Relaxed surfaces of KRbO4Sc18Zr8 (Pmm2)

Miller indices refer to the conventional cell with roughly a = 3.3 Å, b = 37.9 Å, c = 5.7 Å. A slab's termination, or an adsorbate's site, needn't be the most stable one. Unless it was free, the lattice is the bulk crystal's, which may come from another functional.

A (010) slab (2 K, 8 O, 2 Rb, 36 Sc and 16 Zr atoms, net moment 13.5 μB), relaxed in r2SCAN with the first 44 atoms held:
64
Lattice="6.5292 0 0 3.2594 5.6574 0 0 0 53.8309" pbc="T T F"
Zr 0.003 0.002 13.764
Zr 4.897 2.83 13.764
Zr 8.149 2.823 13.762
Zr 6.514 5.652 13.762
Sc 1.631 0.943 16.335
Sc 4.896 0.943 16.329
Sc 3.261 3.771 16.329
Sc 6.525 3.771 16.335
Sc -0.001 0 19.074
Sc 3.264 0 19.076
Sc 1.63 2.829 19.076
Sc 4.894 2.828 19.074
Zr 1.633 0.944 21.637
Zr 4.898 0.944 21.637
Zr 3.264 3.773 21.637
Zr 6.527 3.773 21.637
Sc -0.001 -0.001 24.213
Sc 3.264 0 24.213
Sc 1.629 2.828 24.213
Sc 4.893 2.828 24.213
Sc 1.629 0.942 26.915
Sc 4.894 0.942 26.915
Sc 3.259 3.77 26.915
Sc 6.524 3.77 26.915
Sc -0.001 -0.001 29.618
Sc 3.264 0 29.618
Sc 1.629 2.828 29.618
Sc 4.893 2.828 29.618
Zr 1.633 0.944 32.194
Zr 4.898 0.944 32.194
Zr 3.264 3.773 32.194
Zr 6.527 3.773 32.194
Sc -0.001 0 34.757
Sc 3.264 0 34.755
Sc 1.63 2.829 34.755
Sc 4.894 2.828 34.757
Sc 1.631 0.943 37.496
Sc 4.896 0.943 37.501
Sc 3.261 3.771 37.501
Sc 6.525 3.771 37.496
Zr 0.003 0.002 40.067
Zr 4.897 2.83 40.067
Zr 8.149 2.823 40.069
Zr 6.514 5.652 40.069
Rb 3.269 1.896 7.288
K 0.001 0.003 8.039
O 6.529 1.824 10.061
O 3.265 1.885 10.102
O 4.841 4.744 10.061
O 8.212 4.744 10.063
Sc 6.527 3.77 10.706
Sc 1.642 0.947 10.957
Sc 4.889 0.947 10.959
Sc 3.263 3.76 10.959
Sc 4.898 0.931 42.872
Sc 3.254 3.776 42.872
Sc 6.536 3.776 42.874
Sc 1.632 0.941 43.125
O 8.16 4.714 43.729
O 3.318 1.916 43.768
O 6.476 1.915 43.77
O 4.894 4.653 43.77
K 4.896 2.832 45.792
Rb 8.163 4.724 46.543

A (101) slab (4 K, 16 O, 4 Rb, 72 Sc and 32 Zr atoms, net moment 15.8 μB), relaxed in r2SCAN with the first 50 atoms held:
128
Lattice="6.5292 0 0 0 37.9309 0 0 0 27.2259" pbc="T T F"
Sc 1.629 3.084 11.726
Sc 4.9 3.083 11.729
Sc 1.631 8.385 11.727
Sc 4.896 8.379 11.727
Zr 1.633 13.687 11.728
Zr 4.898 13.687 11.729
Sc 1.629 18.965 11.726
Sc 4.894 18.965 11.726
Zr 1.633 24.244 11.728
Zr 4.898 24.244 11.729
Sc 1.631 29.546 11.727
Sc 4.896 29.551 11.727
Sc 1.629 34.847 11.726
Sc 4.9 34.848 11.729
O 6.515 2.05 12.663
O 3.276 2.084 12.678
O 3.276 35.847 12.678
O 6.515 35.881 12.663
Rb 1.639 0 13.618
K 4.897 0 13.615
Zr 1.62 5.812 13.607
Zr 4.897 5.814 13.615
Sc 1.63 11.126 13.613
Sc 4.894 11.124 13.613
Sc 1.629 16.263 13.613
Sc 4.893 16.263 13.613
Sc 1.629 21.668 13.613
Sc 4.893 21.668 13.613
Sc 1.63 26.805 13.613
Sc 4.894 26.807 13.613
Zr 1.62 32.119 13.607
Zr 4.897 32.117 13.615
Sc 3.265 3.083 14.558
Sc 6.523 3.084 14.554
Sc 3.261 8.379 14.556
Sc 6.525 8.385 14.556
Zr 3.264 13.687 14.557
Zr 6.527 13.687 14.557
Sc 3.259 18.965 14.555
Sc 6.524 18.965 14.555
Zr 3.264 24.244 14.557
Zr 6.527 24.244 14.557
Sc 6.525 29.546 14.556
Sc 3.261 29.551 14.556
Sc 3.265 34.848 14.558
Sc 6.523 34.847 14.554
O 4.88 2.05 15.492
O 1.641 2.084 15.507
O 1.641 35.847 15.507
O 4.88 35.881 15.492
Sc 4.9 11.299 7.95
Sc 4.9 26.632 7.95
Sc 1.631 11.292 7.952
Sc 1.632 16.209 7.953
Sc 4.896 16.206 7.953
Sc 1.632 21.722 7.953
Sc 4.896 21.725 7.953
Sc 1.631 26.639 7.952
Zr 1.685 6.017 8.131
Zr 4.847 6.018 8.102
Zr 1.685 31.914 8.131
Zr 4.847 31.913 8.102
Sc 3.264 18.965 8.903
Sc 6.527 18.965 8.898
Sc 6.527 8.55 8.953
Sc 3.277 8.553 8.972
Sc 3.277 29.377 8.972
Sc 6.527 29.381 8.953
Sc 3.27 3.307 9.053
Sc 6.52 3.358 9.076
Zr 0.002 13.717 9.093
Zr 3.264 13.716 9.093
Zr 0.002 24.213 9.093
Zr 3.264 24.215 9.093
Sc 3.27 34.624 9.053
Sc 6.52 34.573 9.076
K 0.002 0 9.233
O 1.615 2.266 9.723
O 4.909 2.255 9.724
O 1.615 35.665 9.723
O 4.909 35.676 9.724
Rb 3.27 0 10.388
Zr 3.263 5.879 10.714
Zr 6.529 5.907 10.69
Sc 3.265 11.123 10.744
Sc 6.528 11.117 10.737
Sc 3.263 16.295 10.736
Sc 6.528 16.299 10.732
Sc 3.263 21.636 10.736
Sc 6.528 21.632 10.732
Sc 3.265 26.807 10.744
Sc 6.528 26.814 10.737
Zr 6.529 32.024 10.69
Zr 3.263 32.052 10.714
Zr 3.262 5.828 16.214
Zr 6.521 5.828 16.214
Zr 3.262 32.103 16.214
Zr 6.521 32.103 16.214
K 3.271 0 16.399
Rb 6.519 0 16.421
Sc 3.261 11.039 16.367
Sc 6.526 11.069 16.367
Sc 3.261 16.273 16.365
Sc 6.526 16.256 16.375
Sc 3.261 21.657 16.365
Sc 6.526 21.675 16.375
Sc 3.261 26.892 16.367
Sc 6.526 26.862 16.367
Zr 1.759 13.639 17.213
Zr 4.764 13.639 17.214
Zr 1.759 24.292 17.213
Zr 4.764 24.292 17.214
Sc 1.621 8.279 17.31
Sc 4.9 8.284 17.311
Sc 1.617 18.965 17.288
Sc 4.904 18.965 17.288
Sc 4.9 29.647 17.311
Sc 1.621 29.651 17.31
Sc 1.637 2.92 17.407
Sc 4.885 2.893 17.404
Sc 1.637 35.01 17.407
Sc 4.885 35.038 17.404
O 3.255 1.942 18.144
O 3.255 35.989 18.144
O 0.003 2.024 18.189
O 0.003 35.907 18.189
K 1.646 0 19.427
Rb 4.899 0 19.782

A (102) slab (5 K, 20 O, 5 Rb, 90 Sc and 40 Zr atoms, net moment 19.4 μB), relaxed in r2SCAN with the first 57 atoms held:
160
Lattice="8.6402 0 0 0 37.9309 0 0 0 26.5913" pbc="T T F"
Sc 7.4 3.084 11.511
Sc 7.402 8.385 11.513
Zr 7.403 13.687 11.515
Sc 7.401 18.965 11.512
Zr 7.403 24.244 11.515
Sc 7.402 29.546 11.513
Sc 7.4 34.847 11.511
O 5.541 2.05 11.859
O 5.541 35.881 11.859
K 3.701 0 12.229
Zr 3.701 5.814 12.228
Sc 3.698 11.124 12.225
Sc 3.698 16.263 12.225
Sc 3.698 21.668 12.225
Sc 3.698 26.807 12.225
Zr 3.701 32.117 12.228
Sc 1.849 3.083 12.585
Sc 1.846 8.379 12.582
Zr 1.849 13.687 12.584
Sc 1.845 18.965 12.58
Zr 1.849 24.244 12.584
Sc 1.846 29.551 12.582
Sc 1.849 34.848 12.585
O 0.005 2.084 12.95
O 0.005 35.847 12.95
Rb 6.79 0 13.303
Zr 6.776 5.812 13.286
Sc 6.783 11.126 13.295
Sc 6.783 16.263 13.294
Sc 6.783 21.668 13.294
Sc 6.783 26.805 13.295
Zr 6.776 32.119 13.286
Sc 4.929 3.084 13.649
Sc 4.93 18.965 13.649
Sc 4.929 34.847 13.649
Sc 4.931 8.385 13.651
Zr 4.933 13.687 13.652
Zr 4.933 24.244 13.652
Sc 4.931 29.546 13.651
O 3.07 2.05 13.997
O 3.07 35.881 13.997
K 1.23 0 14.366
Zr 1.23 5.814 14.366
Sc 1.227 11.124 14.363
Sc 1.227 16.263 14.363
Sc 1.227 21.668 14.363
Sc 1.227 26.807 14.363
Zr 1.23 32.117 14.366
Sc 8.019 3.083 14.723
Sc 8.016 8.379 14.72
Zr 8.018 13.687 14.722
Sc 8.014 18.965 14.718
Zr 8.018 24.244 14.722
Sc 8.016 29.551 14.72
Sc 8.019 34.848 14.723
O 6.174 2.084 15.088
O 6.174 35.847 15.088
Rb 4.512 0 6.93
Sc 8.522 11.329 7.974
Sc 8.541 16.114 7.989
Sc 8.541 21.816 7.989
Sc 8.522 26.602 7.974
Zr 0.134 5.962 8.21
Zr 0.134 31.969 8.21
Sc 6.609 8.39 8.39
Sc 6.632 18.965 8.367
Sc 6.609 29.54 8.39
Sc 6.81 3.224 8.471
Sc 6.81 34.707 8.471
Zr 6.455 13.698 8.568
Zr 6.455 24.233 8.568
O 5.261 2.069 8.772
O 5.261 35.861 8.772
Sc 3.272 11.286 8.933
Sc 3.237 16.159 8.947
Sc 3.237 21.772 8.947
Sc 3.272 26.645 8.933
Zr 2.994 5.992 9.19
Zr 2.994 31.939 9.19
Sc 1.159 8.59 9.326
Sc 1.138 18.965 9.257
Sc 1.159 29.341 9.326
Rb 1.21 0 9.438
Zr 1.133 13.71 9.493
Zr 1.133 24.221 9.493
Sc 1.202 3.389 9.587
Sc 1.202 34.542 9.587
O 8.101 2.276 9.716
O 8.101 35.655 9.716
K 6.466 0 9.905
Zr 6.223 5.83 10.221
Sc 6.23 11.071 10.156
Sc 6.207 16.317 10.156
Sc 6.207 21.614 10.156
Sc 6.23 26.86 10.156
Zr 6.223 32.101 10.221
Sc 4.376 2.933 10.359
Sc 4.376 34.998 10.359
Sc 4.276 8.463 10.538
Sc 4.244 18.965 10.484
Sc 4.276 29.468 10.538
Zr 4.388 13.692 10.578
Zr 4.388 24.239 10.578
O 2.48 2.209 10.756
O 2.48 35.722 10.756
Sc 0.684 11.145 11.093
Sc 0.684 16.311 11.072
Sc 0.684 21.619 11.072
Sc 0.684 26.786 11.093
Zr 0.627 5.921 11.158
Zr 0.627 32.01 11.158
Zr 4.259 5.859 15.263
Zr 4.259 32.072 15.263
Sc 4.364 11.088 15.358
Sc 4.355 16.273 15.361
Sc 4.355 21.658 15.361
Sc 4.364 26.842 15.358
Rb 4.349 0 15.539
Sc 2.433 8.438 15.694
Zr 2.46 13.68 15.698
Sc 2.422 18.965 15.732
Zr 2.46 24.251 15.698
Sc 2.433 29.493 15.694
Sc 2.494 2.985 15.837
Sc 2.494 34.946 15.837
O 0.61 2.136 16.137
O 0.61 35.795 16.137
Zr 7.501 5.844 16.332
Zr 7.501 32.087 16.332
Sc 7.495 11.046 16.507
Sc 7.489 16.289 16.492
Sc 7.489 21.642 16.492
Sc 7.495 26.885 16.507
K 7.612 0 16.7
Zr 5.631 13.68 16.759
Zr 5.631 24.25 16.759
Sc 5.561 2.987 16.882
Sc 5.373 8.282 16.902
Sc 5.454 18.965 16.873
Sc 5.373 29.649 16.902
Sc 5.561 34.944 16.882
O 3.798 2.125 17.03
O 3.798 35.806 17.03
Zr 2.055 5.876 17.278
Zr 2.055 32.055 17.278
Sc 2.044 11.154 17.489
Sc 2.05 16.226 17.485
Sc 2.05 21.705 17.485
Sc 2.044 26.777 17.489
Zr 8.571 13.67 17.689
Zr 8.571 24.261 17.689
Sc 8.548 3.136 17.783
Sc 0.122 8.271 17.85
Sc 0.083 18.965 17.846
Sc 0.122 29.66 17.85
Sc 8.548 34.795 17.783
O 6.905 2.151 18.121
O 6.905 35.78 18.121
Rb 2.968 0 18.819
K 7.052 0 19.91

A (001) slab (2 K, 8 O, 2 Rb, 36 Sc and 16 Zr atoms, net moment 10 μB), relaxed in r2SCAN with the first 25 atoms held:
64
Lattice="3.2672 0 0 0 37.9309 0 0 0 27.1952" pbc="T T F"
O 1.634 2.05 11.694
O 1.634 35.881 11.694
Sc 0 3.084 12.647
Sc 0 8.385 12.649
Sc 0 18.965 12.648
Sc 0 29.546 12.649
Sc 0 34.847 12.647
Zr 0 13.687 12.652
Zr 0 24.244 12.652
Rb 1.634 0 13.603
Zr 1.634 5.812 13.581
Sc 1.634 11.126 13.592
Sc 1.634 16.263 13.591
Sc 1.634 21.668 13.591
Sc 1.634 26.805 13.592
Zr 1.634 32.119 13.581
O 0 2.084 14.55
O 0 35.847 14.55
Sc 1.634 3.083 15.481
Sc 1.634 8.379 15.476
Zr 1.634 13.687 15.479
Sc 1.634 18.965 15.474
Zr 1.634 24.244 15.479
Sc 1.634 29.551 15.476
Sc 1.634 34.848 15.481
Rb 1.634 0 7.539
O 0 1.952 9.046
O 0 35.979 9.046
Sc 1.634 2.879 9.804
Sc 1.634 35.052 9.804
Sc 1.634 8.28 9.895
Sc 1.634 18.965 9.893
Sc 1.634 29.651 9.895
Zr 1.634 13.634 9.995
Zr 1.634 24.296 9.995
K 0 0 10.786
Sc 0 11.054 10.838
Sc 0 16.264 10.838
Sc 0 21.667 10.838
Sc 0 26.877 10.838
Zr 0 5.821 10.98
Zr 0 32.109 10.98
Zr 0 5.878 16.483
Sc 0 11.109 16.464
Sc 0 16.294 16.47
Sc 0 21.637 16.47
Sc 0 26.822 16.464
Zr 0 32.053 16.483
K 0 0 17.147
O 1.634 2.222 17.452
O 1.634 35.709 17.452
Sc 0 3.301 18.141
Zr 0 13.708 18.114
Zr 0 24.223 18.114
Sc 0 34.63 18.141
Sc 0 8.513 18.246
Sc 0 29.418 18.246
Sc 0 18.965 18.303
Zr 1.634 5.982 19.081
Zr 1.634 31.949 19.081
Sc 1.634 11.276 19.249
Sc 1.634 16.201 19.249
Sc 1.634 21.73 19.249
Sc 1.634 26.655 19.249

A (131) slab (4 K, 16 O, 4 Rb, 72 Sc and 32 Zr atoms, net moment 19.8 μB), relaxed in r2SCAN with the first 54 atoms held:
128
Lattice="6.5292 0 0 -1.6246 38.8686 0 0 0 27.846" pbc="T T F"
Zr 0.003 5.673 11.736
Zr 3.255 5.673 11.729
O 1.651 36.422 11.858
O 4.891 36.458 11.851
Zr -0.005 32.581 11.951
Zr 3.272 32.577 11.958
Sc 1.629 2.804 12.057
Sc 4.9 2.802 12.06
Sc 1.636 29.868 12.316
Sc 4.901 29.862 12.315
Sc 1.634 21.763 12.435
Sc 4.899 21.763 12.435
O -0.014 1.59 12.746
O 3.276 1.62 12.768
Sc 0 18.92 12.764
Sc 3.264 18.92 12.764
Sc -0.001 10.856 12.893
Sc 3.264 10.857 12.894
Sc 1.631 7.977 13.216
Sc 4.896 7.971 13.215
Rb 0.014 38.25 13.231
K 3.273 38.251 13.227
Sc 1.64 35.036 13.475
Sc 4.898 35.036 13.471
Sc 1.634 26.778 13.557
Sc 4.899 26.776 13.557
Zr 0.004 24.07 13.919
Zr 3.268 24.07 13.919
Sc -0.001 15.871 14.015
Sc 3.264 15.87 14.015
Zr 1.633 13.151 14.375
Zr 4.898 13.151 14.375
Zr 1.62 5.055 14.489
Zr 4.897 5.055 14.496
O 0.017 35.804 14.618
O 3.256 35.84 14.612
Zr 1.638 31.96 14.718
Zr 4.89 31.963 14.712
Sc -0.006 2.186 14.817
Sc 3.265 2.185 14.821
Sc 3.266 29.245 15.075
Sc 0.001 29.25 15.077
Sc -0.001 21.145 15.195
Sc 3.264 21.146 15.196
O 1.641 1.002 15.528
O 4.88 0.973 15.507
Sc 1.629 18.302 15.525
Sc 4.894 18.302 15.525
Sc 1.63 10.24 15.655
Sc 4.894 10.238 15.654
Sc -0.004 7.36 15.976
Sc 3.261 7.354 15.975
K 1.638 37.633 15.988
Rb 4.909 37.632 15.991
Sc 4.905 35.85 8.131
Sc 1.636 35.932 8.122
K 0.005 0.327 8.745
O -0.015 36.838 8.881
O 3.292 36.837 8.87
Zr 1.634 6.422 9.229
Zr 4.89 6.421 9.23
Zr 1.634 33.208 9.449
Sc 0 3.606 9.537
Sc 3.265 3.569 9.497
Zr 4.901 33.181 9.468
Sc 0.01 30.526 9.607
Sc 3.262 30.525 9.609
Sc 0.001 22.463 9.757
Sc 3.267 22.464 9.758
O 1.622 2.4 9.911
O 4.907 2.403 9.915
Rb 3.274 0.068 10.061
Sc 1.632 19.711 10.082
Sc 4.898 19.71 10.083
Sc 1.631 11.613 10.202
Sc 4.897 11.619 10.203
Sc -0.001 8.704 10.566
Sc 3.263 8.703 10.568
Sc 0.005 27.379 10.796
Sc 3.265 27.374 10.792
Sc -0.004 35.669 10.759
Sc 3.281 35.676 10.757
Sc 1.632 16.488 11.233
Sc 4.897 16.488 11.232
Zr 1.634 24.654 11.353
Zr 4.9 24.653 11.35
Zr 0.001 13.743 11.819
Zr 3.264 13.743 11.819
Sc 0.002 26.205 16.364
Sc 3.265 26.193 16.359
Sc 0.035 34.607 16.385
Sc 3.27 34.575 16.352
Sc 1.631 15.233 16.811
Sc 4.896 15.237 16.814
Zr 1.631 23.411 16.766
Zr 4.901 23.431 16.757
Zr 0.007 4.529 17.041
Zr 3.243 4.527 17.044
Zr -0.002 12.461 17.221
Zr 3.265 12.461 17.221
Zr 0.017 31.31 17.209
Zr 3.251 31.317 17.24
O 1.677 35.408 17.17
O 4.894 35.242 17.303
Sc 4.878 1.536 17.532
Sc 1.619 1.429 17.58
Sc 1.66 28.662 17.83
Sc 4.874 28.69 17.823
Sc 1.631 20.5 17.895
Sc 4.897 20.51 17.898
O 3.29 0.493 18.063
O 6.465 0.548 18.108
Sc -0.003 9.512 18.333
Sc 3.263 9.512 18.331
Sc 0.001 17.633 18.284
Sc 3.261 17.632 18.285
Sc 4.892 6.625 18.647
Sc 1.629 6.659 18.658
Sc 1.633 25.463 19.046
Sc 4.896 25.504 19.052
Rb 2.985 37.203 19.205
Zr -0.047 22.854 19.321
Zr 3.313 22.856 19.317
Sc -0.001 14.511 19.519
Sc 3.263 14.511 19.519
K -1.336 33.721 19.596
Zr 1.63 11.863 19.777
Zr 4.896 11.864 19.78

A (121) slab (4 K, 16 O, 4 Rb, 72 Sc and 32 Zr atoms, net moment 20.4 μB), relaxed in r2SCAN with the first 48 atoms held:
128
Lattice="6.5292 0 0 -3.2594 38.3505 0 0 0 26.8483" pbc="T T F"
Sc -1.63 26.929 11.506
Sc 1.634 26.931 11.506
Sc 1.629 2.911 11.735
Sc 4.9 2.91 11.739
O 0.017 36.01 11.915
O 3.256 36.046 11.905
Sc -0.001 11.002 11.99
Sc 3.264 11.004 11.991
Zr 0.004 24.256 12.062
Zr 3.268 24.256 12.062
Zr -1.64 32.186 12.284
Zr 1.638 32.183 12.291
O -0.014 1.75 12.51
O 3.276 1.782 12.53
Sc 4.896 8.149 12.518
Sc 1.631 8.155 12.519
Sc -0.001 16.085 12.748
Sc 3.264 16.085 12.748
Sc 0.001 29.506 12.844
Sc 3.266 29.501 12.843
K 1.638 37.933 13.149
Rb -1.621 37.932 13.153
Zr 1.633 13.398 13.302
Zr 4.898 13.398 13.303
Sc -0.001 21.431 13.546
Sc 3.264 21.431 13.546
Sc 0.005 34.744 13.627
Sc 3.263 34.744 13.623
Zr 1.62 5.332 13.999
Zr 4.897 5.333 14.007
Sc 1.629 18.619 14.079
Sc 4.894 18.619 14.079
Sc -0.001 26.514 14.304
Sc 3.264 26.512 14.304
Sc -0.006 2.494 14.533
Sc 3.265 2.493 14.537
O -1.618 35.593 14.713
O 1.621 35.629 14.703
Sc 1.63 10.587 14.789
Sc 4.894 10.585 14.788
Zr -1.631 23.839 14.86
Zr 1.633 23.839 14.86
Zr 0.003 31.766 15.089
Zr 3.255 31.768 15.082
O 4.88 1.333 15.308
O 1.641 1.364 15.327
Sc -0.004 7.737 15.317
Sc 3.261 7.731 15.316
Sc 0.001 22.328 8.006
Sc 3.267 22.324 8.006
Sc 0.002 35.229 8.236
Sc 3.27 35.161 8.239
Sc -1.631 19.603 8.506
Sc 1.633 19.603 8.504
Zr 1.679 6.33 8.619
Zr 4.855 6.338 8.589
K 0.002 0.189 8.698
Sc 0.002 27.253 8.742
Sc 3.267 27.272 8.746
O -1.648 36.194 8.918
O 1.655 36.193 8.912
Sc 3.27 3.507 9.122
Sc -0.009 3.546 9.155
Sc 1.632 11.585 9.245
Sc 4.899 11.588 9.244
Zr -1.632 24.643 9.45
Zr 1.637 24.643 9.45
O 1.617 2.376 9.628
O 4.907 2.366 9.628
Zr -0.001 32.607 9.727
Zr 3.267 32.607 9.734
Sc -0.002 8.723 9.809
Sc 3.277 8.724 9.822
Rb 3.272 0.031 9.934
Sc 1.633 16.446 9.884
Sc 4.896 16.445 9.884
Sc -1.629 29.811 10.094
Sc 1.632 29.812 10.096
Zr 0.001 13.798 10.715
Zr 3.265 13.798 10.716
Sc -1.631 21.817 10.732
Sc 1.633 21.818 10.728
Sc -1.641 35.152 10.878
Sc 1.648 35.16 10.876
Zr -0.003 5.843 11.13
Zr 3.263 5.818 11.144
Sc 0 18.949 11.199
Sc 3.264 18.948 11.199
Sc 1.631 15.654 15.58
Sc 4.895 15.658 15.583
Sc -1.635 29.091 15.606
Sc 1.632 29.076 15.61
Rb 3.259 37.548 15.892
K 0.011 37.552 15.88
Zr -0.003 12.92 16.193
Zr 3.265 12.917 16.192
Sc -1.633 21.022 16.285
Sc 1.632 21.033 16.269
Zr -0.007 4.962 16.571
Zr 3.262 4.961 16.577
Sc -1.624 34.541 16.553
Sc 1.627 34.561 16.553
Sc 0.003 18.163 16.869
Sc 3.258 18.165 16.869
Sc 1.632 26.136 17.044
Sc -1.634 26.17 17.041
Sc 1.635 1.931 17.327
Sc 4.887 1.903 17.32
O 3.271 35.392 17.392
O -0.003 35.468 17.351
Sc -0.003 10.055 17.51
Sc 3.262 10.052 17.508
Zr -0.097 23.47 17.484
Zr 3.361 23.47 17.483
Zr -1.636 31.334 17.645
Zr 1.629 31.335 17.643
O 3.255 0.866 17.921
O 0.003 0.931 17.975
Sc 1.63 7.206 18.035
Sc 4.891 7.21 18.035
Sc -0.001 15.135 18.332
Sc 3.263 15.132 18.332
Sc 0.002 28.824 18.306
Sc 3.258 28.826 18.308
Zr 1.627 12.508 18.784
Zr 4.898 12.507 18.785
K -1.619 37.145 18.9
Rb 1.636 37.081 19.233

A (111) slab (4 K, 16 O, 4 Rb, 72 Sc and 32 Zr atoms, net moment 25.9 μB), relaxed in r2SCAN with the first 48 atoms held:
128
Lattice="6.5292 0 0 1.6349 38.0362 0 0 0 26.9081" pbc="T T F"
Sc 1.631 8.292 11.625
Sc 4.896 8.286 11.625
Sc 3.264 21.608 11.673
Sc 6.528 21.608 11.672
O 4.911 35.817 11.795
O 1.621 35.852 11.783
Zr 1.633 13.579 12.021
Zr 4.898 13.579 12.021
O 3.276 1.937 12.105
O 6.515 1.905 12.088
Sc 3.264 26.731 12.055
Sc 6.529 26.733 12.055
Sc 1.629 18.843 12.411
Sc 4.894 18.843 12.411
Zr 3.255 32.03 12.445
Zr 6.532 32.028 12.452
Zr 1.633 24.106 12.806
Zr 4.898 24.106 12.806
Rb 3.274 37.825 12.888
K 6.532 37.826 12.884
Sc 1.631 29.394 13.199
Sc 4.896 29.4 13.199
Zr 1.62 5.586 13.309
Zr 4.897 5.587 13.316
Sc 1.629 34.681 13.592
Sc 4.9 34.681 13.595
Sc 1.63 10.885 13.71
Sc 4.894 10.883 13.709
Sc 3.265 2.794 14.054
Sc 6.523 2.795 14.05
Sc 1.629 16.007 14.091
Sc 4.893 16.007 14.091
Sc 3.261 8.076 14.446
Sc 6.525 8.082 14.446
Sc 1.629 21.398 14.493
Sc 4.893 21.398 14.493
O 3.276 35.607 14.616
O 6.515 35.642 14.604
Zr 3.264 13.369 14.842
Zr 6.527 13.369 14.842
O 1.641 1.727 14.926
O 4.88 1.694 14.908
Sc 1.63 26.52 14.876
Sc 4.894 26.522 14.876
Sc 3.259 18.633 15.232
Sc 6.524 18.633 15.232
Zr 1.62 31.82 15.265
Zr 4.897 31.818 15.273
Sc 1.631 11.232 8.142
Sc 4.898 11.233 8.141
K 6.534 0.154 8.242
Sc 1.635 34.75 8.194
Sc 4.895 34.8 8.181
Sc 1.634 16.335 8.482
Sc 4.894 16.336 8.482
Sc 3.261 3.518 8.665
Sc 6.53 3.574 8.686
Sc 3.264 8.489 8.841
Sc 6.529 8.487 8.837
O 3.251 35.818 8.799
O 6.544 35.815 8.793
Sc 1.631 21.896 8.905
Sc 4.897 21.901 8.906
O 1.615 2.427 9.132
O 4.911 2.43 9.125
Sc 4.897 26.837 9.263
Sc 1.632 26.856 9.265
Zr 3.265 13.743 9.365
Zr 6.529 13.742 9.366
Rb 3.271 0.045 9.623
Sc 3.263 19.042 9.603
Sc 6.528 19.045 9.6
Zr 1.632 32.278 9.866
Zr 4.895 32.274 9.86
Zr 3.263 24.295 10.183
Zr 6.532 24.294 10.184
Sc 3.264 29.51 10.428
Sc 6.527 29.511 10.43
Zr 3.258 5.793 10.68
Zr 6.528 5.801 10.69
Sc 3.253 34.906 10.825
Sc 6.542 34.914 10.822
Sc 3.264 11.038 10.867
Sc 6.528 11.036 10.866
Sc 3.263 16.225 11.24
Sc 6.528 16.227 11.237
Sc 1.619 2.997 11.287
Sc 4.907 2.989 11.281
Zr 3.263 23.902 15.712
Zr 6.526 23.903 15.761
Sc 3.259 29.143 15.986
Sc 6.526 29.172 16.01
Rb 1.637 37.613 16.037
K 4.899 37.621 15.978
Zr 3.272 5.525 16.15
Zr 6.538 5.53 16.17
Sc 3.261 10.704 16.426
Sc 6.531 10.73 16.441
Sc 3.275 34.549 16.403
Sc 6.521 34.623 16.534
Sc 4.878 2.573 16.846
Sc 3.262 15.821 16.844
Sc 6.526 15.813 16.834
Sc 1.637 2.499 16.991
Sc 4.896 8.002 17.242
Sc 1.638 7.958 17.276
Sc 3.261 21.159 17.262
Sc 6.526 21.169 17.288
O 1.685 35.284 17.318
O 4.849 35.393 17.265
O 3.309 1.613 17.548
Zr 1.708 13.197 17.507
Zr 4.817 13.195 17.505
O 6.468 1.71 17.604
Sc 3.26 26.371 17.638
Sc 6.525 26.364 17.659
Zr 3.265 31.466 17.84
Zr 6.517 31.512 17.895
Sc 1.623 18.421 17.985
Sc 4.898 18.42 17.985
Zr 1.726 23.711 18.348
Zr 4.798 23.713 18.35
Zr 1.686 5.287 18.686
Zr 4.871 5.387 18.669
Sc 1.606 29.046 18.742
Sc 4.913 29.04 18.742
K 3.33 35.04 19.509
Rb 4.838 1.589 19.981
